Relaxed structures: F-43m BP(110) on Fm-3m K2Pt(110)

3 cells of BP(110) on 1 of K2Pt(110), with [1-1-2] along [1-10]; the film is strained by −4.4% and −4.4% in the plane and +1.6% along its normal. The learned potential PET-MAD placed the film on the substrate, for up to three pairs of terminations. DFT then relaxed up to 6 Å on each side of the interface, with the rest of the substrate held and the rest of the film rigid, and the same atoms of each slab alone.

The interface (42 B, 18 K, 42 P and 9 Pt atoms), relaxed in r2SCAN+rVV10:
111
Lattice="5.2999 0 0 0 7.4952 0 0 0 60.48" pbc="T T F"
K 2.652 1.771 7.774
K 2.651 5.721 7.779
Pt 5.294 7.491 7.932
Pt 2.645 3.746 10.354
K 5.298 1.88 10.454
K 0.001 5.613 10.458
Pt 0 0 13.066
K 2.65 1.874 13.066
K 2.65 5.621 13.066
K 0 1.874 15.716
Pt 2.65 3.748 15.716
K 0 5.621 15.716
Pt 0 0 18.366
K 2.65 1.874 18.366
K 2.65 5.621 18.366
K 0 1.874 21.016
Pt 2.65 3.748 21.016
K 0 5.621 21.016
Pt 0 0 23.666
K 2.65 1.874 23.666
K 2.65 5.621 23.666
K 5.254 2.119 26.153
Pt 2.635 3.862 26.232
K 0.051 5.834 26.507
K 2.521 1.616 28.476
K 3.058 5.102 29.13
Pt 0.079 0.206 29.8
B 3.847 0.455 31.245
P 3.753 2.374 31.181
P 0.244 4.826 31.161
P 2.007 7.337 31.167
B 0.144 3.014 31.636
B 1.866 5.568 31.724
P 4.691 7.308 32.911
B 1.213 0.363 32.965
P 1.214 2.258 32.986
B 2.994 2.893 32.973
P 2.969 4.78 33.02
B 4.75 5.413 32.965
B 3.872 0.39 34.588
P 3.852 2.281 34.597
B 0.347 2.886 34.625
P 0.32 4.784 34.594
P 2.077 7.275 34.599
B 2.112 5.388 34.655
B 1.228 0.391 36.234
P 1.208 2.281 36.242
B 3 2.884 36.237
B 4.765 5.388 36.233
P 4.734 7.28 36.223
P 2.977 4.774 36.253
B 3.882 0.387 37.863
P 3.857 2.28 37.863
B 0.349 2.886 37.863
P 0.323 4.778 37.863
B 2.116 5.384 37.863
P 2.09 7.276 37.863
B 1.232 0.387 39.489
P 1.207 2.28 39.489
B 2.999 2.886 39.489
P 2.973 4.778 39.489
B 4.766 5.384 39.489
P 4.74 7.276 39.489
B 3.882 0.387 41.116
P 3.857 2.28 41.116
B 0.349 2.886 41.116
P 0.323 4.778 41.116
B 2.116 5.384 41.116
P 2.09 7.276 41.116
B 1.232 0.387 42.743
P 1.207 2.28 42.742
B 2.999 2.886 42.743
P 2.973 4.778 42.742
B 4.766 5.384 42.743
P 4.74 7.276 42.742
B 3.882 0.387 44.37
P 3.857 2.28 44.369
B 0.349 2.886 44.37
P 0.323 4.778 44.369
B 2.116 5.384 44.37
P 2.09 7.276 44.369
B 1.232 0.387 45.996
P 1.207 2.28 45.996
B 2.999 2.886 45.996
P 2.973 4.778 45.996
B 4.766 5.384 45.996
P 4.74 7.276 45.996
B 3.882 0.387 47.623
P 3.857 2.28 47.623
B 0.349 2.886 47.623
P 0.323 4.778 47.623
B 2.116 5.384 47.623
P 2.09 7.276 47.623
B 1.233 0.388 49.233
B 3 2.886 49.233
B 4.766 5.384 49.233
P 1.203 2.283 49.259
P 2.969 4.782 49.259
P 4.736 7.28 49.259
B 3.88 0.39 50.913
P 3.855 2.281 50.87
B 0.347 2.888 50.913
P 0.322 4.78 50.87
B 2.113 5.387 50.913
P 2.089 7.278 50.87
B 0.997 0.553 52.193
B 2.763 3.052 52.193
B 4.53 5.55 52.193
P 1.112 2.346 52.721
P 2.879 4.845 52.721
P 4.646 7.343 52.721

The strained slab of F-43m BP(110) alone (42 B and 42 P atoms), relaxed in r2SCAN+rVV10:
84
Lattice="5.2999 0 0 0 7.4952 0 0 0 35.84" pbc="T T F"
P 3.734 2.457 7.113
P 0.201 4.955 7.112
P 1.967 7.453 7.112
B 3.629 0.657 7.648
B 0.096 3.155 7.648
B 1.863 5.654 7.648
B 1.219 0.487 8.944
B 2.985 2.985 8.944
B 4.752 5.484 8.944
P 1.194 2.378 8.974
P 2.961 4.876 8.974
P 4.728 7.375 8.974
B 3.871 0.485 10.62
P 3.844 2.377 10.586
B 0.338 2.983 10.62
P 0.311 4.875 10.586
B 2.104 5.481 10.62
P 2.077 7.373 10.586
B 1.224 0.483 12.225
P 1.2 2.373 12.233
B 2.99 2.981 12.225
P 2.966 4.872 12.233
B 4.757 5.48 12.224
P 4.733 7.37 12.233
B 3.874 0.481 13.853
P 3.848 2.374 13.852
B 0.34 2.98 13.853
P 0.315 4.872 13.852
B 2.107 5.478 13.853
P 2.081 7.37 13.852
B 1.224 0.481 15.479
P 1.198 2.374 15.479
B 2.99 2.98 15.479
P 2.965 4.872 15.479
B 4.757 5.478 15.479
P 4.731 7.37 15.479
B 3.874 0.481 17.106
P 3.848 2.374 17.106
B 0.34 2.98 17.106
P 0.315 4.872 17.106
B 2.107 5.478 17.106
P 2.081 7.37 17.106
B 1.224 0.481 18.733
P 1.198 2.374 18.733
B 2.99 2.98 18.733
P 2.965 4.872 18.733
B 4.757 5.478 18.733
P 4.731 7.37 18.733
B 3.874 0.481 20.36
P 3.848 2.374 20.359
B 0.34 2.98 20.36
P 0.315 4.872 20.359
B 2.107 5.478 20.36
P 2.081 7.37 20.359
B 1.224 0.481 21.986
P 1.198 2.374 21.986
B 2.99 2.98 21.986
P 2.965 4.872 21.986
B 4.757 5.478 21.986
P 4.731 7.37 21.986
B 3.874 0.481 23.613
P 3.848 2.374 23.612
B 0.34 2.98 23.613
P 0.315 4.872 23.612
B 2.107 5.478 23.613
P 2.081 7.37 23.612
B 1.225 0.482 25.223
P 1.194 2.377 25.249
B 2.991 2.98 25.223
P 2.961 4.876 25.249
B 4.758 5.479 25.223
P 4.728 7.374 25.249
B 3.871 0.484 26.903
P 3.847 2.375 26.86
B 0.338 2.982 26.903
P 0.314 4.874 26.86
B 2.105 5.481 26.903
P 2.08 7.372 26.86
B 0.988 0.648 28.183
B 2.755 3.146 28.183
B 4.521 5.644 28.183
P 1.104 2.441 28.711
P 2.87 4.939 28.711
P 4.637 7.437 28.711
